Relaxed crystal structures

Zr2HgH2 (I4/mmm), relaxed in r2SCAN+rVV10:
{"group": "I4/mmm", "cell": {"a": 3.234, "c": 13.286}, "sites": [["Zr", "4e", 0, 0, 0.3485], ["Hg", "2a", 0, 0, 0], ["H", "4d", 0, 0.5, 0.25]]}

ZrH2 (I4/mmm), relaxed in r2SCAN+rVV10:
{"group": "I4/mmm", "cell": {"a": 3.515, "c": 4.416}, "sites": [["Zr", "2a", 0, 0, 0], ["H", "4d", 0, 0.5, 0.25]]}

ZrHg (P4/mmm), relaxed in r2SCAN+rVV10:
{"group": "P4/mmm", "cell": {"a": 3.16, "c": 4.214}, "sites": [["Zr", "1a", 0, 0, 0], ["Hg", "1d", 0.5, 0.5, 0.5]]}

HgZrTe2 (P-3m1), relaxed in r2SCAN+rVV10:
{"group": "P-3m1", "cell": {"a": 3.939, "c": 9.603}, "sites": [["Zr", "1a", 0, 0, 0], ["Hg", "1b", 0, 0, 0.5], ["Te", "2d", "1/3", "2/3", 0.1874]]}

Hg2Zr3Te8 (R-3m), relaxed in r2SCAN+rVV10:
{"group": "R-3m", "cell": {"a": 8.444, "c": 20.844}, "sites": [["Zr", "9e", 0.5, 0, 0], ["Hg", "6c", 0, 0, 0.0799], ["Te", "6c", 0, 0, 0.2522], ["Te", "18h", 0.1861, -0.1861, 0.0849]]}

Cd2Zr3Te8 (R-3m), no spin, relaxed in r2SCAN+rVV10:
{"group": "R-3m", "cell": {"a": 8.503, "c": 20.407}, "sites": [["Zr", "9e", 0.5, 0, 0], ["Cd", "6c", 0, 0, 0.0984], ["Te", "6c", 0, 0, 0.2506], ["Te", "18h", 0.1845, -0.1845, 0.0838]]}

Zr3Hg2H4 (I4/mmm), relaxed in r2SCAN+rVV10:
{"group": "I4/mmm", "cell": {"a": 3.234, "c": 22.519}, "sites": [["Zr", "2a", 0, 0, 0], ["Zr", "4e", 0, 0, 0.3838], ["Hg", "4e", 0, 0, 0.2048], ["H", "8g", 0, 0.5, 0.0587]]}

Zr3Bi2H4 (I4/mmm), relaxed in r2SCAN+rVV10:
{"group": "I4/mmm", "cell": {"a": 3.772, "c": 18.233}, "sites": [["Zr", "2a", 0, 0, 0], ["Zr", "4e", 0, 0, 0.3907], ["Bi", "4e", 0, 0, 0.1894], ["H", "8g", 0, 0.5, 0.0566]]}

ZrBiH (P4/nmm), relaxed in r2SCAN+rVV10:
{"group": "P4/nmm", "origin": 1, "cell": {"a": 3.825, "c": 7.22}, "sites": [["H", "2a", 0, 0, 0], ["Zr", "2c", 0, 0.5, 0.128], ["Bi", "2c", 0, 0.5, 0.6659]]}

Zr2Bi2H (P-4m2), relaxed in r2SCAN+rVV10:
{"group": "P-4m2", "cell": {"a": 3.835, "c": 7.232}, "sites": [["H", "1a", 0, 0, 0], ["Zr", "2g", 0, 0.5, 0.1265], ["Bi", "2g", 0, 0.5, 0.6808]]}

ZrSbH (P4/nmm), relaxed in r2SCAN+rVV10:
{"group": "P4/nmm", "origin": 1, "cell": {"a": 3.753, "c": 6.703}, "sites": [["H", "2a", 0, 0, 0], ["Zr", "2c", 0, 0.5, 0.1653], ["Sb", "2c", 0, 0.5, 0.6426]]}

ZrBiH (P-6m2), relaxed in r2SCAN+rVV10:
{"group": "P-6m2", "cell": {"a": 3.814, "c": 4.088}, "sites": [["Zr", "1a", 0, 0, 0], ["Bi", "1d", "1/3", "2/3", 0.5], ["H", "1e", "2/3", "1/3", 0]]}

Zr3Pb2H4 (I4/mmm), relaxed in r2SCAN:
{"group": "I4/mmm", "cell": {"a": 3.763, "c": 18.188}, "sites": [["Zr", "2a", 0, 0, 0], ["Zr", "4e", 0, 0, 0.394], ["Pb", "4e", 0, 0, 0.1963], ["H", "8g", 0, 0.5, 0.0581]]}

Zr3Hg2H5 (P4/nmm), relaxed in r2SCAN+rVV10:
{"group": "P4/nmm", "origin": 1, "cell": {"a": 3.261, "c": 23.007}, "sites": [["H", "2a", 0, 0, 0], ["H", "4f", 0, 0, 0.112], ["H", "4f", 0, 0, 0.2248], ["Zr", "2c", 0, 0.5, 0.056], ["Zr", "2c", 0, 0.5, 0.832], ["Zr", "2c", 0, 0.5, 0.2808], ["Hg", "2c", 0, 0.5, 0.6339], ["Hg", "2c", 0, 0.5, 0.4554]]}

Zr3BiH5 (P4/nmm), no spin, relaxed in r2SCAN+rVV10:
{"group": "P4/nmm", "origin": 1, "cell": {"a": 3.603, "c": 16.981}, "sites": [["H", "2a", 0, 0, 0], ["H", "4f", 0, 0, 0.1259], ["H", "4f", 0, 0, 0.2515], ["Zr", "2c", 0, 0.5, 0.064], ["Zr", "2c", 0, 0.5, 0.8112], ["Zr", "2c", 0, 0.5, 0.3105], ["Bi", "2c", 0, 0.5, 0.586]]}

Zr3PbH5 (P4/nmm), relaxed in r2SCAN:
{"group": "P4/nmm", "origin": 1, "cell": {"a": 3.26, "c": 21.135}, "sites": [["H", "2a", 0, 0, 0], ["H", "4f", 0, 0, 0.1223], ["H", "4f", 0, 0, 0.2453], ["Zr", "2c", 0, 0.5, 0.0612], ["Zr", "2c", 0, 0.5, 0.8166], ["Zr", "2c", 0, 0.5, 0.3058], ["Pb", "2c", 0, 0.5, 0.5843]]}

Zr3TlH5 (P4/nmm), no spin, relaxed in r2SCAN+rVV10:
{"group": "P4/nmm", "origin": 1, "cell": {"a": 3.28, "c": 19.429}, "sites": [["H", "2a", 0, 0, 0], ["H", "4f", 0, 0, 0.1314], ["H", "4f", 0, 0, 0.2632], ["Zr", "2c", 0, 0.5, 0.0658], ["Zr", "2c", 0, 0.5, 0.8028], ["Zr", "2c", 0, 0.5, 0.3292], ["Tl", "2c", 0, 0.5, 0.5645]]}
